Relaxed structures: amorphous Si59H26N15 at 2.456 g/cm³

A learned potential made each cell by melting and quenching, and DFT then relaxed it at 0 K.

A cell of the glass, at a fixed density (H32N18Si72), relaxed in r2SCAN+rVV10:
122
Lattice="11.5964 0 0 0 11.5964 0 0 0 11.5964" pbc="T T T"
Si 6.713 10.756 0.02
N 9.385 1.593 0.084
Si 2.628 2.581 0.103
Si 4.372 4.015 0.058
H 1.741 5.62 0.057
Si 11.08 1.022 0.204
Si 2.891 6.526 0.219
H 6.423 1.815 0.311
Si 2.941 10.934 0.386
Si 9.416 3.24 0.504
Si 7.5 4.407 0.647
Si 8.743 9.776 0.594
Si 11.032 6.174 0.702
Si 0.585 2.977 0.95
N 4.123 5.535 0.853
Si 8.756 6.287 1.057
H 5.921 11.391 1.099
Si 5.907 2.802 1.304
N 5.048 8.408 1.289
N 2.398 7.696 1.389
H 0.289 9.773 1.404
Si 10.732 10.698 1.431
Si 3.469 9.038 1.569
Si 2.856 1.101 1.884
H 10.044 3.26 1.855
N 0.219 6.06 2.246
Si 8.187 8.157 2.162
H 7.559 1.235 2.439
H 10.582 8.405 2.408
Si 4.178 5.366 2.553
Si 5.997 7.817 2.591
Si 1.619 6.944 2.708
H 4.338 3.945 2.933
H 9.542 1.389 2.978
Si 0.93 1.838 2.991
Si 4.804 1.545 3.123
N 5.562 6.197 3.062
H 8.004 10.574 3.075
H 10.04 4.32 3.242
N 3.373 9.606 3.198
Si 10.642 0.441 3.317
H 7.894 5.003 3.277
N 2.731 5.817 3.315
Si 7.272 0.196 3.45
H 8.744 8.463 3.485
N 5.55 11.574 3.461
Si 11.002 5.355 3.611
N 1.059 8.096 3.841
Si 10.925 8.174 3.82
H 1.057 10.683 3.752
H 8.558 2.843 4.02
H 2.377 5.155 3.997
N 5.853 8.801 3.988
Si 4.789 10.122 4.039
Si 6.717 5.467 4.058
Si 1.929 9.547 4.158
N 10.247 6.701 4.386
H 0.445 4.78 4.502
H 10.524 9.323 4.641
H 8.465 9.548 4.582
H 7.741 0.671 4.772
N 6.332 4.015 4.904
N 7.37 6.749 4.99
Si 4.997 2.898 5.12
Si 1.51 2.325 5.182
Si 7.956 3.41 5.25
H 4.24 6.792 5.251
Si 6.757 8.311 5.356
Si 8.972 6.403 5.492
N 8.068 9.408 5.506
Si 10.488 0.074 5.613
N 4.371 10.227 5.676
N 8.952 4.723 5.801
H 0.176 10.934 5.862
Si 3.083 3.832 6.053
Si 11.111 2.22 6.329
Si 3.488 6.119 6.345
Si 2.748 9.806 6.318
Si 2.101 0.455 6.581
H 5.989 8.265 6.619
H 0 8.594 6.565
H 9.235 7.207 6.678
Si 9 10.205 6.722
Si 5.544 1.509 6.94
H 8.608 0.885 6.967
H 3.441 0.971 7.043
Si 10.093 4.147 6.967
Si 5.309 10.816 7.013
Si 7.771 2.093 7.109
Si 1.75 7.453 7.07
H 6.31 5.745 7.276
Si 0.09 5.724 7.35
Si 10.625 8.902 7.684
Si 5.076 6.044 8.041
H 7.43 7.275 7.966
Si 0.605 1.305 8.117
Si 7.244 10.395 8.181
Si 2.98 3.567 8.376
Si 3.853 9.843 8.515
Si 8.905 3.272 8.78
Si 10.313 6.9 8.802
H 7.177 9.109 8.931
Si 1.114 4.718 9.139
Si 8.089 6.649 9.124
Si 5.212 1.753 9.222
H 1.66 9.888 9.227
Si 1.751 6.937 9.377
Si 5.067 4.12 9.487
Si 4.631 7.871 9.53
Si 0.206 9.671 9.518
Si 2.312 1.746 9.559
Si 11.036 0.169 9.665
Si 7.016 0.435 9.763
Si 3.741 0.016 9.938
Si 7.349 4.567 9.887
Si 9.079 1.3 9.989
N 3.217 7.203 10.293
Si 11.507 7.686 10.622
Si 11.16 4.333 10.92
Si 8.094 7.824 11.06
Si 5.907 8.6 11.354
H 1.518 10.773 11.559

A cell of the glass, at a fixed density (H32N18Si72), relaxed in r2SCAN+rVV10:
122
Lattice="11.5964 0 0 0 11.5964 0 0 0 11.5964" pbc="T T T"
Si 11.288 7.623 0.205
Si 3.79 8.977 0.646
Si 8.039 9.874 0.69
Si 6.431 11.521 1.044
Si 0.837 3.134 1.136
H 1.887 4.163 1.114
Si 3.537 0.698 1.183
Si 6.886 2.217 1.241
Si 7.785 6.388 1.323
Si 4.627 2.851 1.428
H 2.498 9.221 1.355
H 0.515 10.243 1.374
Si 10.577 0.765 1.612
H 3.634 5.67 1.645
N 2.733 6.172 1.571
Si 1.352 1.054 1.933
N 11.434 7.775 1.904
Si 9.437 5.102 2.22
Si 5.766 5.674 2.182
Si 5.044 7.9 2.202
Si 10.458 3.005 2.4
Si 8.137 8.405 2.391
Si 0.428 9.33 2.516
Si 4.944 11.151 2.834
H 9.427 8.551 3.044
Si 10.974 6.567 3.113
Si 2.258 6.4 3.235
H 3.929 7.887 3.201
Si 7.966 2.533 3.289
N 0.741 5.599 3.502
H 2.012 3.476 3.589
Si 6.379 9.2 3.642
Si 9.984 11.413 3.628
Si 4.196 2.481 3.761
N 11.026 10.031 3.785
H 3.305 5.695 4.001
Si 1.998 8.584 3.977
Si 2.414 0.985 4.083
N 11.087 3.002 4.069
Si 6.205 1.129 4.186
Si 8.263 4.863 4.196
Si 0.839 4.065 4.271
Si 7.832 10.948 4.366
Si 6.166 5.897 4.47
Si 3.277 10.431 4.546
N 10.522 7.349 4.643
Si 11.474 8.805 4.951
Si 10.487 1.653 5.063
N 3.96 3.493 5.18
H 8.123 8.154 5.151
H 9.091 4.316 5.34
Si 8.935 6.931 5.252
Si 5.38 7.964 5.361
N 1.978 1.697 5.63
N 1.287 4.251 5.944
Si 5.311 4.33 5.869
Si 2.619 3.174 6.244
H 11.443 9.34 6.316
Si 5.568 0.868 6.398
H 4.168 1.351 6.377
H 2.394 7.002 6.467
Si 0.72 1.028 6.591
H 11.591 6.4 6.611
Si 8.431 10.292 6.571
Si 8.95 2.474 6.678
Si 2.911 10.293 6.842
Si 6.674 2.768 6.949
H 4.76 5.166 6.958
Si 0.285 5.028 7.093
Si 6.589 8.939 7.091
N 1.512 11.262 7.391
Si 8.366 6.06 7.456
Si 2.689 8.052 7.467
H 10.674 8.043 7.561
H 0.46 1.974 7.719
Si 5.143 10.617 7.675
Si 9.011 0.528 7.889
Si 9.8 4.264 7.86
N 3.013 3.32 7.958
H 4.021 7.823 8.117
Si 9.86 9.146 8.11
H 10.475 0.316 8.203
H 3.623 5.832 8.165
H 3.803 0.841 8.514
H 5.393 6.536 8.52
N 1.147 5.229 8.569
Si 6.478 5.541 8.714
Si 7.957 8.001 8.738
Si 2.776 4.839 8.81
N 1.51 7.929 8.766
Si 3.874 2.229 9.011
H 10.694 6.745 9.135
Si 1.338 11.33 9.119
Si 5.96 3.27 9.235
Si 0.541 6.6 9.344
H 1.535 1.101 9.603
H 0.942 3.049 9.577
Si 7.99 0.573 9.939
Si 11.042 10.179 9.93
N 2.571 10.369 9.902
Si 5.964 10.943 9.868
Si 9.626 3.932 10.155
Si 1.84 8.855 10.152
H 3.212 2.272 10.345
H 3.791 7.646 10.258
H 11.1 1.383 10.442
N 3.16 5.037 10.544
Si 6.878 8.912 10.54
Si 11.557 2.783 10.637
Si 7.692 2.709 10.678
H 9.551 5.28 10.779
N 0.311 8.986 10.933
Si 6.671 5.713 11.043
N 3.084 7.837 10.981
H 5.763 8.004 10.982
Si 3.916 10.903 10.965
N 0.718 6.392 11.087
Si 4.682 4.408 11.209
H 9.89 7.381 11.384
Si 9.598 11.257 11.365
H 7.321 4.419 11.492
Si 2.35 6.217 11.526

A cell of the glass, at a fixed density (H31N19Si72), relaxed in r2SCAN+rVV10:
122
Lattice="11.6182 0 0 0 11.6182 0 0 0 11.6182" pbc="T T T"
H 3.007 3.269 0.056
N 6.68 8.272 0.054
Si 3.922 11.523 0.129
N 0.334 4.266 0.242
N 3.985 5.662 0.349
N 7.899 10.965 0.26
Si 2.894 6.995 0.435
Si 0.783 0.923 0.649
H 9.355 3.343 0.65
Si 5.205 8.863 0.736
N 5.258 10.561 0.74
N 11.165 6.751 0.844
N 9.376 8.717 0.757
Si 9.486 7.023 0.931
N 6.06 1.455 1.024
Si 6.601 11.475 1.234
Si 10.726 9.657 1.284
N 6.479 5.867 1.402
Si 3.092 3.091 1.529
Si 4.894 5.263 1.737
Si 11.205 4.042 1.806
H 9.824 4.582 1.797
H 10.228 10.943 1.82
Si 2.735 0.827 1.883
N 2.152 7.25 1.944
N 4.671 3.614 2.076
H 5.164 8.313 2.095
H 2.129 4.026 2.165
Si 0.466 7.151 2.24
H 9.555 1.417 2.344
Si 11.004 1.782 2.284
Si 5.645 2.269 2.479
N 8.892 6.583 2.514
H 7.979 2.437 2.635
N 11.581 8.861 2.667
H 6.896 11.354 2.672
H 4.404 6.038 2.894
Si 7.259 6.337 2.862
Si 1.492 10.077 2.987
N 7.143 2.831 3.053
H 6.724 7.913 3.392
Si 2.68 8.087 3.438
H 4.138 8.067 3.627
Si 8.855 10.268 3.603
Si 4.202 0.874 3.703
Si 0.152 5.291 3.725
H 1.792 2.453 3.837
Si 9.884 6.61 4.004
Si 10.508 8.775 4.184
Si 0.48 1.902 4.297
Si 7.019 9.195 4.393
H 4.017 4.452 4.518
Si 7.238 3.309 4.697
Si 5.18 10.569 4.674
Si 1.767 6.505 4.909
Si 7.011 5.528 5.043
Si 0.816 11.299 4.976
H 11.475 8.755 5.308
Si 8.732 0.041 5.412
Si 9.091 2.318 5.523
Si 10.976 3.618 5.474
Si 3.497 5.209 5.692
Si 3.679 1.813 5.79
H 3.095 8.403 5.861
Si 9.136 5.699 6.034
H 1.074 7.094 6.077
Si 5.903 2.287 6.215
Si 6.501 0.08 6.268
Si 3.842 9.61 6.317
Si 5.364 6.407 6.414
Si 6.756 8.301 6.549
Si 10.661 11.057 6.509
Si 2.583 11.514 6.472
Si 2.792 3.516 7.141
H 11.531 5.548 7.097
H 1.505 9.026 7.18
Si 0.479 3.171 7.437
Si 9.102 1.997 7.796
Si 8.545 7.222 7.786
Si 11.307 1.006 8.136
Si 0.506 8.471 8.125
Si 5.31 9.267 8.074
Si 10.044 9.409 8.076
Si 6.391 3.462 8.169
H 8.349 10.579 8.194
Si 6.535 5.783 8.34
Si 0.41 6.196 8.322
Si 5.636 11.474 8.484
Si 1.935 0.333 8.603
H 11.612 3.955 8.598
H 2.993 7.613 8.604
Si 7.857 0.275 8.775
Si 4.224 3.276 9.066
H 5.03 8.242 9.106
H 1.575 10.631 9.147
Si 8.537 3.734 9.156
Si 2.54 6.366 9.28
H 3.082 9.529 9.408
H 1.009 8.7 9.504
Si 9.285 5.952 9.637
Si 3.94 1.037 9.658
N 11.003 5.944 9.74
Si 10.702 10.929 9.811
H 1.732 3.153 9.949
H 8.367 9.23 10.004
H 6.142 1.695 10.127
H 11.045 2.566 10.1
N 5.992 5.947 10.059
Si 4.369 5.286 10.292
Si 8.893 0.329 10.823
N 1.745 6.646 10.843
Si 0.648 2.831 10.915
Si 2.838 9.705 10.857
Si 8.775 2.603 11.136
Si 0.278 5.862 11.198
N 8.601 6.321 11.225
Si 6.535 2.446 11.333
H 5.782 3.711 11.372
Si 6.884 6.556 11.43
Si 8.057 9.3 11.443
Si 0.662 10.358 11.401
N 3.737 8.407 11.596

A cell of the glass, at a fixed density (H32N18Si72), relaxed in r2SCAN+rVV10:
122
Lattice="11.5964 0 0 0 11.5964 0 0 0 11.5964" pbc="T T T"
H 1.726 4.18 0.129
N 0.431 11.499 0.136
Si 7.271 7.853 0.296
Si 6.152 1.813 0.38
N 7.783 2.418 0.526
Si 5.436 9.393 0.61
Si 1.34 10.152 0.733
H 2.507 7.831 0.802
N 0.201 2.466 1.128
H 7.369 4.799 1.196
Si 10.673 8.255 1.165
N 9.637 0.776 1.442
Si 11.333 0.858 1.362
Si 8.818 5.072 1.374
H 2.536 10.596 1.485
Si 8.786 10.838 1.491
H 7.34 11.219 1.585
H 2.706 3.626 1.839
Si 8.739 2.174 1.922
N 0.256 9.357 1.859
H 0.246 4.97 1.98
Si 4.782 6.148 2.037
N 9.58 3.68 2.113
Si 8.646 7.269 2.101
Si 2.699 7.262 2.158
Si 11.284 3.638 2.26
H 1.635 6.248 2.357
Si 5.137 1.665 2.457
H 2.164 1.376 2.641
H 4.618 4.837 2.72
Si 3.064 2.522 2.759
N 0.247 0.309 2.895
Si 5.123 9.435 2.954
Si 6.461 7.469 3.073
Si 0.263 10.241 3.327
N 7.984 1.894 3.425
H 6.732 4.292 3.52
H 0.226 7.486 3.697
Si 2.938 8.892 3.738
Si 8.965 10.131 3.669
Si 6.551 2.849 3.803
N 0.249 3.043 3.777
H 8.421 5.12 3.79
H 9.412 7.34 4.043
Si 5.549 11.481 3.95
H 3.079 3.034 4.145
Si 0.054 1.39 4.199
H 8.064 9.085 4.212
N 1.708 10.068 4.216
Si 7.791 0.393 4.298
N 10.546 9.895 4.385
Si 10.76 7.074 4.628
H 10.26 1.257 4.699
H 1.746 4.996 4.737
N 10.79 5.375 4.794
H 4.32 4.757 4.867
Si 0.485 4.264 4.964
Si 9.172 4.758 5
H 9.232 3.299 5.191
Si 6.397 7.168 5.34
N 1.073 0.962 5.518
Si 2.884 7.579 5.587
Si 4.452 5.994 5.676
Si 1.648 10.919 5.734
H 1.477 7.268 5.922
Si 4.43 0.289 5.982
Si 6.143 2.567 6.101
H 2.914 3.316 6.141
Si 10.605 9.544 6.095
N 10.783 7.824 6.167
Si 6.13 9.282 6.237
N 3.207 10.746 6.41
Si 8.425 0.161 6.489
N 0.378 3.551 6.519
Si 7.884 5.885 6.525
Si 3.922 2.389 6.702
Si 3.904 9.189 6.845
N 9.156 10.158 6.792
N 0.43 10.253 6.781
Si 0.447 1.856 6.898
H 9.173 3.019 7.447
Si 6.336 0.5 7.501
Si 9.793 1.665 7.518
Si 6.558 4.312 7.499
Si 10.912 6.844 7.626
Si 7.941 9.303 7.746
H 2.653 6.998 7.826
Si 0.283 4.646 7.895
Si 4.539 5.457 7.899
H 1.373 1.573 8.014
Si 8.696 7.164 8.226
Si 0.733 10.156 8.489
H 6.499 1.545 8.589
H 2.174 10.454 8.639
Si 2.472 4.632 8.789
Si 3.666 2.608 9.036
Si 4.386 9.04 9.092
Si 2.603 7.575 9.206
Si 0.352 8.041 9.237
Si 4.604 11.357 9.193
Si 9.29 0.75 9.563
Si 5.339 6.915 9.558
H 1.612 0.442 9.65
Si 7.143 4.084 9.657
Si 7.888 10.531 9.743
Si 10.753 3.76 9.871
Si 7.693 6.354 10.106
Si 11.196 11.251 10.214
Si 2.384 1.4 10.456
Si 8.658 2.653 10.582
Si 5.149 3.445 10.636
H 10.541 9.93 10.569
Si 2.251 5.885 10.744
Si 9.843 5.575 10.949
Si 6.04 11.28 10.973
Si 0.895 3.018 11.249
Si 0.116 6.882 11.231
H 1.73 9.357 11.151
Si 4.47 5.579 11.384
Si 9.025 9.297 11.382
H 3.133 0.735 11.568
H 4.185 8.845 11.594

A cell of the glass, at a fixed density (H32N18Si72), relaxed in r2SCAN+rVV10:
122
Lattice="11.5964 0 0 0 11.5964 0 0 0 11.5964" pbc="T T T"
Si 7.612 1.611 0.041
Si 9.154 3.329 0.148
H 6.516 7.379 0.072
Si 1.484 7.766 0.129
Si 1.042 1.355 0.173
Si 5.877 4.342 0.206
Si 10.964 6.515 0.237
H 5.674 11.313 0.217
Si 10.666 0.237 0.762
Si 3.722 4.572 0.879
H 6.597 9.937 0.942
Si 2.371 9.83 1.031
Si 8.997 5.552 1.078
Si 2.956 0.652 1.229
H 6.51 3.895 1.496
Si 2.919 6.639 1.574
Si 0.47 3.169 1.65
Si 10.034 2.228 2.033
Si 0.323 10.25 1.998
H 9.583 8.139 2.2
H 7.652 8.195 2.22
Si 6.486 9.11 2.16
Si 7.181 1.238 2.31
Si 3.531 2.66 2.299
H 9.215 10.403 2.389
H 5.809 0.725 2.545
Si 4.616 7.835 2.584
H 10.47 4.709 2.99
Si 10.779 8.485 3.003
Si 7.909 5.424 3.128
Si 3.217 10.533 3.193
Si 8.157 3.096 3.339
H 6.543 9.994 3.343
N 0.053 6.988 3.376
Si 8.684 11.381 3.384
Si 1.704 3.482 3.501
H 4.602 11.043 3.518
Si 1.801 6.949 3.586
Si 5.865 6.368 3.839
Si 10.611 5.753 4.037
Si 1.063 11.285 4.156
Si 10.576 0.88 4.288
Si 4.675 2.411 4.335
N 8.951 6.249 4.32
Si 3.314 8.574 4.439
H 8.128 10.522 4.447
Si 4.684 4.663 4.783
Si 1.795 1.731 4.925
Si 2.416 5.191 4.919
H 6.871 0.18 5.004
N 6.468 7.334 5.216
Si 10.33 9.042 5.218
N 3.428 1.815 5.463
Si 6.376 1.41 5.633
Si 8.14 7.115 5.555
Si 8.203 2.865 5.651
Si 11.323 4.645 5.939
N 8.801 8.63 5.917
Si 10.501 2.46 6.001
H 5.503 4.737 6.02
N 3.999 8.387 6.071
H 0.981 1.948 6.173
Si 10.384 11.102 6.156
Si 0.522 7.851 6.338
Si 5.658 8.231 6.446
Si 1 10.811 6.522
N 6.433 9.78 6.704
N 5.418 0.897 7.019
H 10.026 4.863 6.974
Si 1.459 5.726 6.993
N 1.485 9.178 6.952
Si 3.955 1.816 7.097
Si 8.424 4.644 7.107
N 8.152 6.329 7.09
Si 8.126 9.655 7.139
N 8.974 11.131 7.218
H 4.244 5.953 7.258
H 10.908 7.751 7.438
Si 3.084 8.904 7.441
N 4.061 3.432 7.699
H 6.4 4.646 7.745
Si 5.547 10.91 7.669
Si 4.937 4.857 7.926
H 1.342 3.562 7.995
N 3.99 10.249 8.095
N 5.866 7.535 8.153
N 2.773 1.488 8.331
Si 10.963 1.958 8.274
Si 1.313 0.563 8.383
H 7.901 1.6 8.407
H 8.381 4.026 8.448
Si 7.572 7.211 8.458
Si 9.07 0.686 8.554
N 8.266 8.795 8.648
Si 2.635 3.203 8.667
N 3.123 7.741 8.725
H 10.574 10.193 8.687
Si 11.338 7.281 8.918
H 6.292 11.053 8.952
H 6.107 2.587 9.113
H 4.87 5.139 9.397
Si 4.693 7.742 9.398
Si 1.936 6.749 9.563
Si 11.296 9.427 9.728
Si 9.787 5.894 9.846
N 8.042 6.266 9.776
Si 3.588 10.488 9.791
Si 10.506 3.667 9.889
H 4.585 9.131 10.242
Si 8.014 9.399 10.294
Si 1.405 10.816 10.314
H 1.099 2.138 10.486
Si 5.78 2.372 10.538
Si 2.525 4.641 10.481
H 6.545 9.378 10.506
H 4.803 6.862 10.563
Si 8.919 11.505 10.754
H 10.414 9.317 10.911
Si 4.57 0.477 11.162
Si 7.271 6.141 11.332
H 8.568 8.425 11.266
Si 0.435 4.518 11.414

A cell of the glass, at a fixed density (H31N19Si72), relaxed in r2SCAN+rVV10:
122
Lattice="11.6182 0 0 0 11.6182 0 0 0 11.6182" pbc="T T T"
Si 4.336 4.248 0.136
Si 3.332 7.314 0.094
Si 8.135 5.044 0.457
Si 2.142 10.986 0.479
H 6.918 10.04 0.796
Si 0.999 1.365 0.901
Si 4.49 2.083 0.898
Si 5.021 8.603 0.971
Si 6.809 1.578 1.07
H 0.039 3.503 1.119
N 7.939 6.483 1.525
Si 0.923 4.61 1.584
Si 9.322 7.569 1.565
Si 8.526 3.039 1.669
Si 7.459 11.06 1.723
Si 10.501 1.656 1.896
Si 9.788 11.066 1.876
H 8.567 8.786 1.987
H 0.842 9.058 1.951
Si 3.813 10.343 2.048
H 5.545 5.817 2.067
Si 6.377 7.04 2.121
H 4.735 11.479 2.273
Si 2.575 2.234 2.351
N 1.977 3.812 2.784
N 10.543 7.264 2.785
H 2.971 7.513 2.793
H 9.78 4.876 2.942
Si 11.053 5.622 3.013
Si 11.519 8.669 3.004
H 8.436 3.37 3.117
H 4.283 4.53 3.132
N 10.395 10.001 3.147
H 0.745 11.335 3.208
H 7.898 1.403 3.323
H 10.93 2.089 3.252
N 6.889 10.653 3.313
H 6.614 3.935 3.5
N 2.989 10.011 3.543
N 6.118 7.723 3.729
N 2.678 1.26 3.79
Si 2.673 8.373 3.96
Si 1.966 11.329 4.027
Si 5.296 4.155 4.124
Si 6.801 9.224 4.226
Si 7.429 0.394 4.28
Si 1.779 4.575 4.324
N 0.963 8.229 4.312
H 2.668 5.747 4.394
N 0.165 5.116 4.537
Si 9.604 10 4.659
N 8.37 8.783 4.788
H 10.786 2.517 4.927
N 4.824 2.664 4.877
H 7.937 6.174 5.006
Si 3.21 2.151 5.147
N 8.815 11.444 5.131
Si 5.311 7.148 5.183
N 3.76 7.903 5.228
N 5.439 5.435 5.301
H 5.92 9.671 5.332
H 1.653 11.162 5.449
N 2.194 3.463 5.548
Si 5.905 1.497 5.623
Si 8.662 7.312 5.586
H 9.462 4.49 5.655
N 10.302 6.935 5.733
Si 11.602 8.073 5.72
N 10.796 9.575 5.803
H 11.411 0.407 5.883
Si 10.71 5.269 5.881
Si 11.093 1.816 6.196
H 3.05 1.275 6.315
H 2.11 9.357 6.408
H 3.716 10.882 6.376
Si 6.02 4.808 6.82
Si 3.175 8.397 6.786
H 2.974 5.246 6.877
H 0.755 7.693 6.903
Si 8.559 11.392 6.876
Si 4.788 0.049 7.036
Si 7.138 2.815 7.022
Si 1.261 3.06 6.972
N 8.075 7.421 7.278
Si 6.258 8.003 7.42
Si 10.288 9.976 7.416
H 1.49 11.248 7.421
Si 9.172 1.901 7.47
Si 6.6 10.36 7.576
H 4.84 4.474 7.655
Si 2.891 6.366 7.845
Si 11.601 4.712 7.961
Si 7.555 5.884 8.158
H 8.783 5.041 8.268
Si 9.248 8.206 8.445
Si 0.618 10.558 8.411
Si 2.565 2.761 8.829
Si 3.949 9.108 8.846
Si 4.322 1.346 8.932
H 3.084 4.153 8.981
Si 6.218 2.742 9.192
Si 1.69 8.692 9.254
Si 1.22 6.186 9.423
Si 4.348 6.942 9.572
Si 9.551 1.752 9.686
Si 10.638 6.908 9.672
Si 6.97 10.808 9.776
Si 10.779 3.668 9.927
Si 11.407 0.394 9.956
Si 6.623 6.989 9.956
Si 8.606 9.385 10.348
Si 1.004 2.337 10.445
Si 7.452 1.318 10.477
Si 6.253 4.73 10.553
Si 5.074 10.002 10.707
Si 3.91 0.352 10.988
Si 10.295 5.38 11.357
H 8.122 8.494 11.434
Si 10.399 10.493 11.356
Si 2.299 5.303 11.478
Si 10.923 8.256 11.501
Si 1.568 8.794 11.524
